Relaxed crystal structures

Rh3P2 (P-4m2), relaxed in r2SCAN:
{"group": "P-4m2", "cell": {"a": 3.344, "c": 6.207}, "sites": [["Rh", "1a", 0, 0, 0], ["Rh", "2g", 0, 0.5, 0.3683], ["P", "2g", 0, 0.5, 0.7442]]}

W3P2 (P-4m2), relaxed in r2SCAN:
{"group": "P-4m2", "cell": {"a": 3.223, "c": 7.119}, "sites": [["W", "1a", 0, 0, 0], ["W", "2g", 0, 0.5, 0.3728], ["P", "2g", 0, 0.5, 0.7579]]}

W2CoP2 (P-4m2), relaxed in r2SCAN:
{"group": "P-4m2", "cell": {"a": 3.237, "c": 6.429}, "sites": [["Co", "1a", 0, 0, 0], ["W", "2g", 0, 0.5, 0.3624], ["P", "2g", 0, 0.5, 0.7902]]}

W6CoP2 (P-4m2), relaxed in r2SCAN:
{"group": "P-4m2", "cell": {"a": 3.217, "c": 12.678}, "sites": [["Co", "1a", 0, 0, 0], ["W", "2g", 0, 0.5, 0.1888], ["W", "2g", 0, 0.5, 0.6809], ["W", "2g", 0, 0.5, 0.4378], ["P", "2g", 0, 0.5, 0.8931]]}

W5CrP2 (P-4m2), relaxed in r2SCAN:
{"group": "P-4m2", "cell": {"a": 4.92, "c": 4.686}, "sites": [["Cr", "1a", 0, 0, 0], ["W", "1d", 0, 0, 0.5], ["W", "4k", 0.2482, 0.5, 0.2512], ["P", "2g", 0, 0.5, 0.76]]}

W3P (Pm-3n), no spin, relaxed in r2SCAN:
{"group": "Pm-3n", "cell": {"a": 4.895}, "sites": [["P", "2a", 0, 0, 0], ["W", "6c", 0.25, 0, 0.5]]}

W9B4P4 (P-4m2), relaxed in r2SCAN:
{"group": "P-4m2", "cell": {"a": 3.158, "c": 21.507}, "sites": [["W", "1a", 0, 0, 0], ["W", "2g", 0, 0.5, 0.1293], ["W", "2e", 0, 0, 0.2613], ["W", "2f", 0.5, 0.5, 0.3474], ["W", "2g", 0, 0.5, 0.4589], ["P", "2g", 0, 0.5, 0.9175], ["P", "2f", 0.5, 0.5, 0.216], ["B", "2e", 0, 0, 0.3777], ["B", "2g", 0, 0.5, 0.5735]]}

W6FeP2 (P-4m2), relaxed in r2SCAN:
{"group": "P-4m2", "cell": {"a": 3.203, "c": 12.908}, "sites": [["Fe", "1a", 0, 0, 0], ["W", "2g", 0, 0.5, 0.1927], ["W", "2g", 0, 0.5, 0.6781], ["W", "2g", 0, 0.5, 0.4385], ["P", "2g", 0, 0.5, 0.8876]]}

W6FeP2 (P-4m2), no spin, relaxed in r2SCAN:
{"group": "P-4m2", "cell": {"a": 3.216, "c": 12.715}, "sites": [["Fe", "1a", 0, 0, 0], ["W", "2g", 0, 0.5, 0.191], ["W", "2g", 0, 0.5, 0.681], ["W", "2g", 0, 0.5, 0.4382], ["P", "2g", 0, 0.5, 0.8941]]}

W4CoC2P2 (P-4m2), relaxed in r2SCAN:
{"group": "P-4m2", "cell": {"a": 3.121, "c": 11.195}, "sites": [["Co", "1a", 0, 0, 0], ["W", "2g", 0, 0.5, 0.2234], ["W", "2g", 0, 0.5, 0.6054], ["C", "2g", 0, 0.5, 0.4132], ["P", "2g", 0, 0.5, 0.8735]]}

W4P (P-4m2), relaxed in r2SCAN:
{"group": "P-4m2", "cell": {"a": 3.188, "c": 30.216}, "sites": [["W", "1a", 0, 0, 0], ["W", "2g", 0, 0.5, 0.091], ["W", "2e", 0, 0, 0.1842], ["W", "2f", 0.5, 0.5, 0.2411], ["W", "2e", 0, 0, 0.2909], ["W", "2f", 0.5, 0.5, 0.3435], ["W", "2e", 0, 0, 0.3954], ["W", "2f", 0.5, 0.5, 0.4477], ["W", "1d", 0, 0, 0.5], ["P", "2g", 0, 0.5, 0.9419], ["P", "2f", 0.5, 0.5, 0.152]]}

W11B4P4 (P-4m2), relaxed in r2SCAN:
{"group": "P-4m2", "cell": {"a": 3.141, "c": 24.949}, "sites": [["W", "1a", 0, 0, 0], ["W", "2f", 0.5, 0.5, 0.0683], ["W", "2g", 0, 0.5, 0.1824], ["W", "2f", 0.5, 0.5, 0.2853], ["W", "2g", 0, 0.5, 0.4003], ["W", "2g", 0, 0.5, 0.5289], ["P", "2e", 0, 0, 0.1076], ["P", "2g", 0, 0.5, 0.6395], ["B", "2g", 0, 0.5, 0.786], ["B", "2e", 0, 0, 0.2539]]}

W9B4P4 (P-4m2), no spin, relaxed in r2SCAN:
{"group": "P-4m2", "cell": {"a": 3.181, "c": 21.193}, "sites": [["W", "1a", 0, 0, 0], ["W", "2g", 0, 0.5, 0.1317], ["W", "2f", 0.5, 0.5, 0.2597], ["W", "2e", 0, 0, 0.3461], ["W", "2g", 0, 0.5, 0.4582], ["P", "2g", 0, 0.5, 0.9168], ["P", "2e", 0, 0, 0.2171], ["B", "2f", 0.5, 0.5, 0.3765], ["B", "2g", 0, 0.5, 0.5738]]}

W11B4P4 (P-4m2), relaxed in r2SCAN:
{"group": "P-4m2", "cell": {"a": 3.167, "c": 24.554}, "sites": [["W", "1a", 0, 0, 0], ["W", "2g", 0, 0.5, 0.1132], ["W", "2e", 0, 0, 0.228], ["W", "2f", 0.5, 0.5, 0.297], ["W", "2e", 0, 0, 0.3646], ["W", "2g", 0, 0.5, 0.4639], ["P", "2g", 0, 0.5, 0.9281], ["P", "2f", 0.5, 0.5, 0.1884], ["B", "2f", 0.5, 0.5, 0.3936], ["B", "2g", 0, 0.5, 0.564]]}
